Relaxed point defects in CaSr4O5 (R-3m)

Each is one defect in a periodic cell, named by the atoms that it adds and removes. Nearby atoms may have rearranged, and its site needn't be the most stable one. Unless it was free, the lattice is the bulk crystal's, which may come from another functional.

Ca in place of one O atom (Ca8O34Sr28, charge +2), loosely relaxed in r2SCAN:
70
Lattice="-7.1921 -6.2286 0 1.798 -9.3429 0 0 -2.0762 14.706" pbc="T T T"
Ca -5.39 -13.495 0.506
O -5.337 -11.466 1.298
O -1.707 -11.345 1.335
O -3.594 -8.303 1.312
O 0.018 -8.227 1.297
O -5.468 -5.217 1.302
O -1.906 -5.147 1.334
O 0.023 -2.193 1.33
Sr -3.576 -10.366 2.855
Sr 0.019 -10.373 2.866
Sr -5.39 -7.291 2.856
Sr -1.821 -7.252 2.855
Sr -0.003 -4.169 2.87
Sr -3.613 -4.139 2.865
Sr -5.394 -13.492 3.246
O -5.39 -9.356 4.306
O -1.785 -9.33 4.303
O -3.61 -6.223 4.308
O -1.8 -3.11 4.302
O -5.383 -15.591 4.367
O -3.58 -12.436 4.374
O -0.024 -6.225 4.373
Sr -1.79 -11.407 5.839
Sr -3.595 -8.306 5.837
Sr -1.804 -5.181 5.833
Sr 0.001 -2.079 5.837
Sr -3.562 -14.557 5.9
Sr -5.392 -11.368 5.898
Sr -0.039 -8.33 5.901
O -5.392 -13.493 7.307
O -1.793 -13.485 7.326
O -3.592 -10.372 7.333
O 0.005 -10.385 7.334
O -5.392 -7.274 7.328
O -1.808 -7.262 7.323
O -0.003 -4.145 7.329
Sr -5.395 -15.565 8.825
Sr -3.594 -12.458 8.806
Sr -5.394 -9.329 8.812
Sr -1.801 -9.344 8.807
Sr -3.595 -6.223 8.795
Sr 0.002 -6.233 8.792
Sr -1.793 -3.11 8.795
O -3.599 -14.539 10.342
O -5.395 -11.412 10.306
O -1.802 -11.411 10.31
O -3.592 -8.299 10.311
O 0.006 -8.301 10.338
O -1.794 -5.192 10.289
O -0.002 -2.061 10.339
Sr -1.763 -13.475 11.722
Sr -5.394 -13.44 11.748
Sr -1.822 -7.244 11.73
Sr -0.002 -4.178 11.726
Sr -3.597 -10.375 11.791
Sr -0.039 -10.406 11.755
Sr -5.349 -7.292 11.758
O -0.015 -12.51 13.332
O -3.511 -12.399 13.323
O -5.392 -9.439 13.33
O -1.882 -9.293 13.328
O -3.541 -6.203 13.327
O -0.045 -6.183 13.331
Ca -3.146 -14.238 14.567
Ca -0.468 -8.052 14.574
Ca 0.019 -2.603 14.58
Ca -5.319 -11.51 14.667
Ca -1.753 -11.299 14.663
Ca -3.717 -8.32 14.666
Ca -1.798 -5.189 14.671

Ca in place of one O atom (Ca8O34Sr28, charge +4), loosely relaxed in r2SCAN:
70
Lattice="-7.1921 -6.2286 0 1.798 -9.3429 0 0 -2.0762 14.706" pbc="T T T"
Ca -3.073 -12.102 0.025
Ca -0.547 -5.95 0.027
Ca 0.027 -0.614 0.034
Ca -5.373 -13.495 0.086
O -5.31 -11.608 1.105
O 0.137 -8.135 1.1
O -5.591 -5.16 1.124
O -3.59 -8.304 1.294
O -1.625 -11.284 1.36
O -1.992 -5.112 1.357
O 0.041 -2.292 1.354
Sr 0.03 -10.376 2.935
Sr -3.57 -10.345 2.889
Sr -5.379 -7.297 2.888
Sr -1.841 -7.259 2.893
Sr -0.017 -4.175 2.94
Sr -3.618 -4.129 2.928
Sr -5.391 -13.495 3.069
O -5.366 -15.573 4.33
O -3.604 -12.428 4.329
O -5.389 -9.348 4.295
O -1.789 -9.335 4.294
O -0.015 -6.252 4.324
O -3.604 -6.225 4.297
O -1.801 -3.109 4.31
Sr -3.586 -14.541 5.885
Sr -5.395 -11.402 5.877
Sr -1.803 -11.408 5.864
Sr -3.596 -8.302 5.861
Sr -0.014 -8.312 5.888
Sr -1.798 -5.194 5.852
Sr 0.005 -2.068 5.867
O -5.39 -13.489 7.337
O -3.601 -10.373 7.344
O -0.002 -10.382 7.344
O -5.39 -7.273 7.344
O -1.805 -7.265 7.339
O -3.589 -4.145 7.336
O -0.002 -4.149 7.338
Sr -5.393 -15.563 8.826
Sr -3.587 -12.453 8.793
Sr -5.398 -9.346 8.8
Sr -1.808 -9.337 8.794
Sr -3.59 -6.214 8.788
Sr -0.009 -6.23 8.788
Sr -1.79 -3.12 8.788
O -5.39 -11.409 10.346
O -1.808 -11.411 10.343
O -3.595 -8.309 10.343
O -1.798 -5.19 10.319
O -3.624 -14.55 10.408
O 0.028 -8.32 10.405
O -0.003 -2.032 10.409
Sr -1.781 -13.508 11.749
Sr -5.395 -13.348 11.675
Sr -0.129 -10.451 11.682
Sr -5.267 -7.337 11.679
Sr -3.594 -10.376 11.82
Sr -1.785 -7.246 11.752
Sr -0.025 -4.146 11.751
O -3.569 -12.478 13.325
O -5.439 -9.346 13.334
O -1.792 -9.298 13.334
O 0.044 -12.439 13.366
O -0.007 -6.275 13.361
O -3.639 -6.193 13.363
Ca -5.312 -11.554 14.676
Ca -1.714 -11.269 14.674
Ca -3.766 -8.299 14.679
Ca -1.796 -5.193 14.691

Ca in place of one O atom (Ca8O34Sr28, charge -2, atomic moments summing to 1 μB), relaxed in r2SCAN:
70
Lattice="-7.1921 -6.2286 0 1.798 -9.3429 0 0 -2.0762 14.706" pbc="T T T"
Ca -5.392 -15.565 0.012
Ca -3.603 -12.462 0.001
Ca -1.794 -9.345 0
Ca -3.594 -6.23 0.004
Ca 0.014 -6.229 -0.001
O -5.394 -11.419 1.319
O -1.79 -11.428 1.309
O -3.587 -8.312 1.307
O 0.007 -8.316 1.328
O -5.384 -5.192 1.324
O -1.788 -5.19 1.315
O 0.003 -2.087 1.309
Sr -3.588 -10.39 2.813
Sr 0.003 -10.406 2.83
Sr -5.39 -7.273 2.816
Sr -1.794 -7.266 2.813
Sr -3.58 -4.155 2.83
Sr -0.006 -4.146 2.828
Sr -5.384 -13.499 2.882
O -5.394 -15.619 4.24
O -3.549 -12.448 4.251
O -1.822 -9.379 4.282
O -5.387 -9.307 4.282
O -3.552 -6.253 4.288
O -0.021 -6.215 4.258
O -1.791 -3.128 4.318
Sr -3.468 -14.618 5.747
Sr -5.389 -11.258 5.732
Sr -0.135 -8.393 5.737
Sr -1.834 -11.481 5.873
Sr -3.59 -8.307 5.851
Sr -1.724 -5.205 5.874
Sr -0.017 -2.016 5.863
O -5.361 -7.355 7.338
Ca -5.391 -13.497 7.354
O -0.049 -10.427 7.355
O -3.541 -10.339 7.351
O -1.877 -7.255 7.35
O -3.512 -4.17 7.357
O -0.025 -4.07 7.368
Sr -5.371 -9.407 8.844
Sr -1.756 -9.287 8.834
Sr -3.664 -6.22 8.832
Sr -1.797 -3.118 8.853
Sr -5.393 -15.739 8.973
Sr -3.454 -12.373 8.969
Sr -0.123 -6.149 8.96
O -3.57 -14.552 10.448
O -1.766 -11.39 10.425
O -3.596 -8.295 10.388
O -1.836 -5.171 10.418
O -0.001 -2.118 10.424
O -5.388 -11.377 10.465
O -0.041 -8.32 10.455
Sr -5.399 -13.497 11.824
Sr -1.796 -13.502 11.893
Sr -3.592 -10.361 11.875
Sr -0.001 -10.376 11.894
Sr -5.382 -7.278 11.877
Sr -1.807 -7.269 11.876
Sr 0.003 -4.152 11.89
O -5.387 -15.576 13.388
O -3.595 -12.452 13.379
O -0.002 -12.455 13.398
O -5.39 -9.336 13.396
O -1.799 -9.339 13.396
O -3.6 -6.235 13.39
O -0.004 -6.232 13.382
Ca -5.389 -11.43 14.694
Ca -1.794 -5.195 14.702

Ca in place of one O atom (Ca8O34Sr28, charge -4), loosely relaxed in r2SCAN:
70
Lattice="-7.1921 -6.2286 0 1.798 -9.3429 0 0 -2.0762 14.706" pbc="T T T"
Ca -5.393 -15.564 0.019
Ca -3.608 -12.466 -0.001
Ca -1.795 -9.345 0
Ca -3.593 -6.23 0.005
Ca 0.018 -6.225 0.002
O -5.397 -11.419 1.299
O -1.79 -11.43 1.292
O -3.592 -8.318 1.284
O 0.007 -8.325 1.309
O -5.381 -5.191 1.313
O -1.788 -5.186 1.289
O -0.001 -2.083 1.29
Sr -3.599 -10.396 2.807
Sr -0.009 -10.408 2.837
Sr -5.389 -7.274 2.803
Sr -1.783 -7.278 2.806
Sr -3.568 -4.161 2.826
Sr 0.001 -4.14 2.829
Sr -5.392 -13.503 2.917
O -5.394 -15.652 4.191
O -3.53 -12.45 4.186
O -1.852 -9.4 4.237
O -5.389 -9.281 4.238
O -3.526 -6.267 4.233
O -0.061 -6.187 4.159
O -1.789 -3.131 4.29
Sr -3.432 -14.64 5.72
Sr -5.384 -11.261 5.738
Sr -0.135 -8.402 5.742
Sr -3.59 -8.318 5.846
Sr -1.854 -11.508 5.886
Sr -1.69 -5.214 5.881
Sr -0.028 -2.001 5.88
O -0.109 -10.511 7.348
O -5.352 -7.39 7.326
O -1.925 -7.232 7.344
Ca -5.39 -13.498 7.352
O -3.478 -10.257 7.357
O -3.462 -4.194 7.363
O -0.038 -4.032 7.381
Sr -5.357 -9.424 8.823
Sr -1.734 -9.261 8.819
Sr -3.697 -6.212 8.825
Sr -1.8 -3.105 8.863
Sr -5.4 -15.733 8.971
Sr -3.455 -12.365 8.963
Sr -0.155 -6.128 8.985
O -3.598 -8.292 10.416
O -3.527 -14.579 10.546
O -1.739 -11.368 10.47
O -5.388 -11.342 10.516
O -0.062 -8.316 10.521
O -1.861 -5.158 10.471
O 0.003 -2.144 10.466
Sr -5.39 -13.494 11.787
Sr -1.805 -13.49 11.9
Sr -3.58 -10.358 11.869
Sr 0.01 -10.372 11.897
Sr -5.389 -7.283 11.877
Sr -1.82 -7.262 11.881
Sr -0.001 -4.15 11.904
O -5.386 -15.575 13.406
O -3.596 -12.443 13.396
O 0.003 -12.449 13.423
O -5.386 -9.341 13.415
O -1.798 -9.338 13.413
O -3.601 -6.239 13.418
O -0.006 -6.233 13.393
Ca -5.387 -11.431 14.687
Ca -1.795 -5.196 14.699

Ca in place of one O atom (Ca8O34Sr28, charge +3, atomic moments summing to 0.3 μB), relaxed in r2SCAN:
70
Lattice="-7.1921 -6.2286 0 1.798 -9.3429 0 0 -2.0762 14.706" pbc="T T T"
Ca -5.382 -13.496 0.325
O -5.309 -11.529 1.21
O 0.061 -8.178 1.207
O -5.526 -5.206 1.222
O -1.671 -11.314 1.345
O -3.592 -8.303 1.301
O -1.947 -5.134 1.341
O 0.031 -2.238 1.338
Sr -3.577 -10.354 2.874
Sr 0.025 -10.374 2.895
Sr -5.385 -7.295 2.871
Sr -1.827 -7.258 2.876
Sr -0.009 -4.172 2.896
Sr -3.611 -4.134 2.893
Sr -5.397 -13.494 3.165
O -5.375 -15.581 4.347
O -3.593 -12.437 4.343
O -5.395 -9.354 4.298
O -1.783 -9.335 4.294
O -3.61 -6.223 4.297
O -1.797 -3.109 4.299
O -0.016 -6.233 4.35
Sr -1.799 -11.412 5.847
Sr -3.594 -8.305 5.843
Sr -1.807 -5.186 5.841
Sr -3.572 -14.546 5.894
Sr -5.385 -11.385 5.891
Sr -0.027 -8.321 5.892
Sr 0.001 -2.073 5.854
O -5.394 -13.493 7.323
O -1.793 -13.486 7.333
O -3.592 -10.369 7.341
O -0.004 -10.38 7.336
O -5.388 -7.274 7.331
O -1.806 -7.264 7.328
O -0.001 -4.151 7.327
Sr -5.392 -15.57 8.82
Sr -3.592 -12.454 8.799
Sr -5.4 -9.337 8.805
Sr -1.804 -9.336 8.808
Sr -3.592 -6.221 8.793
Sr -0.004 -6.229 8.792
Sr -1.786 -3.112 8.787
O -5.389 -11.419 10.328
O -1.797 -11.409 10.326
O -3.604 -8.301 10.33
O -1.798 -5.188 10.306
O -3.608 -14.541 10.371
O 0.018 -8.305 10.37
O -0.003 -2.052 10.376
Sr -1.771 -13.485 11.732
Sr -5.391 -13.403 11.722
Sr -0.079 -10.42 11.723
Sr -5.318 -7.307 11.726
Sr -1.813 -7.246 11.736
Sr -0.007 -4.173 11.734
Sr -3.594 -10.376 11.8
O 0.014 -12.479 13.347
O -3.534 -12.431 13.33
O -5.413 -9.399 13.335
O -1.842 -9.293 13.335
O -3.588 -6.196 13.348
O -0.031 -6.228 13.348
Ca -3.105 -14.199 14.646
Ca -5.313 -11.525 14.671
Ca -1.741 -11.285 14.668
Ca -3.736 -8.316 14.671
Ca -0.513 -8.039 14.653
Ca -1.799 -5.192 14.682
Ca 0.024 -2.658 14.655

Ca in place of one O atom (Ca8O34Sr28, charge -1, atomic moments summing to 1.4 μB), loosely relaxed in r2SCAN:
70
Lattice="-7.1921 -6.2286 0 1.798 -9.3429 0 0 -2.0762 14.706" pbc="T T T"
Ca -5.391 -15.56 0.009
Ca -3.604 -12.464 0.002
Ca -1.795 -9.345 0
Ca -3.596 -6.227 0.003
O -5.394 -11.418 1.324
O -1.786 -11.422 1.315
O -3.59 -8.305 1.312
O 0.007 -8.313 1.329
O -5.383 -5.193 1.33
O -1.788 -5.189 1.319
O 0.003 -2.08 1.319
Sr -3.585 -10.384 2.807
Sr 0.005 -10.403 2.818
Sr -5.391 -7.28 2.806
Sr -1.796 -7.264 2.804
Sr -3.579 -4.147 2.823
Sr -0.007 -4.146 2.821
Sr -5.387 -13.5 2.869
O -5.389 -15.599 4.28
O -3.56 -12.445 4.257
O -1.821 -9.375 4.293
O -5.387 -9.307 4.297
O -3.55 -6.249 4.298
O -0.016 -6.212 4.271
O -1.786 -3.12 4.322
Sr -3.452 -14.622 5.72
Sr -5.39 -11.26 5.732
Sr -0.144 -8.402 5.71
Sr -3.593 -8.311 5.847
Sr -1.837 -11.491 5.859
Sr -1.716 -5.197 5.864
Sr -0.022 -2.021 5.867
O -5.359 -7.349 7.331
O -1.848 -7.249 7.346
Ca -5.395 -13.499 7.353
O -0.053 -10.426 7.357
O -3.535 -10.344 7.352
O -3.536 -4.171 7.36
O -0.03 -4.076 7.374
Sr -5.365 -9.404 8.835
Sr -1.754 -9.273 8.844
Sr -3.672 -6.225 8.84
Sr -1.793 -3.117 8.864
Sr -5.391 -15.735 8.975
Sr -3.449 -12.369 8.997
Sr -0.137 -6.144 8.988
O -3.573 -14.558 10.438
O -5.394 -11.394 10.427
O -1.768 -11.391 10.409
O -3.603 -8.303 10.383
O -0.031 -8.322 10.448
O -1.837 -5.178 10.409
O 0.002 -2.116 10.408
Sr -5.395 -13.495 11.836
Sr -1.793 -13.501 11.9
Sr -3.592 -10.365 11.887
Sr -0.004 -10.385 11.899
Sr -5.381 -7.279 11.886
Sr -1.809 -7.279 11.884
Sr 0.002 -4.142 11.9
O -5.388 -15.577 13.382
O -3.595 -12.455 13.377
O 0.001 -12.462 13.395
O -5.39 -9.345 13.386
O -1.803 -9.345 13.39
O -3.6 -6.235 13.386
O -0.005 -6.231 13.375
Ca -5.39 -11.435 14.696
Ca 0.014 -8.303 14.704
Ca -1.793 -5.198 14.702

Ca in place of one O atom (Ca8O34Sr28, charge -3, atomic moments summing to 0.5 μB), relaxed in r2SCAN:
70
Lattice="-7.1921 -6.2286 0 1.798 -9.3429 0 0 -2.0762 14.706" pbc="T T T"
Ca -5.392 -15.564 0.023
Ca -3.609 -12.466 0.001
Ca -1.793 -9.345 0
Ca -3.592 -6.227 0.005
O -5.392 -11.417 1.308
O -1.79 -11.429 1.296
O -3.593 -8.315 1.286
O 0.008 -8.319 1.319
O -5.381 -5.191 1.325
O -1.794 -5.186 1.291
O -0.001 -2.083 1.292
Sr -3.591 -10.39 2.801
Sr -0.003 -10.405 2.823
Sr -5.392 -7.278 2.806
Sr -1.797 -7.268 2.798
Sr -3.572 -4.16 2.83
Sr -0.009 -4.141 2.813
Sr -5.386 -13.495 2.921
O -0.076 -6.183 4.15
O -5.395 -15.658 4.2
O -3.508 -12.428 4.215
O -1.834 -9.38 4.256
O -5.398 -9.303 4.251
O -3.546 -6.268 4.27
O -1.788 -3.125 4.305
Sr -3.451 -14.63 5.743
Sr -5.393 -11.253 5.723
Sr -0.133 -8.391 5.73
Sr -3.595 -8.324 5.845
Sr -1.825 -11.49 5.868
Sr -1.689 -5.223 5.882
Sr -0.024 -2.009 5.863
O -3.542 -10.359 7.349
O -5.361 -7.398 7.322
O -3.465 -4.158 7.349
Ca -5.377 -13.469 7.35
O -0.067 -10.432 7.359
O -1.937 -7.267 7.357
O -0.026 -4.028 7.387
Sr -5.369 -9.41 8.847
Sr -1.766 -9.277 8.833
Sr -3.702 -6.201 8.828
Sr -1.792 -3.108 8.861
Sr -5.395 -15.738 8.97
Sr -3.443 -12.37 8.987
Sr -0.139 -6.144 8.968
O -3.599 -8.302 10.401
O -1.842 -5.16 10.437
O -1.754 -11.389 10.455
O -5.384 -11.338 10.499
O -0.079 -8.34 10.482
O 0.007 -2.119 10.453
O -3.51 -14.583 10.56
Sr -5.394 -13.501 11.783
Sr -1.79 -13.5 11.913
Sr -3.586 -10.362 11.885
Sr 0.003 -10.377 11.904
Sr -5.379 -7.283 11.892
Sr -1.816 -7.266 11.875
Sr 0.005 -4.146 11.899
O -5.39 -15.578 13.398
O 0.006 -12.452 13.419
O -3.596 -12.448 13.387
O -5.385 -9.34 13.414
O -1.798 -9.338 13.409
O -3.592 -6.24 13.415
O -0.007 -6.233 13.38
Ca -5.388 -11.431 14.682
Ca 0.02 -8.302 14.704
Ca -1.796 -5.198 14.701
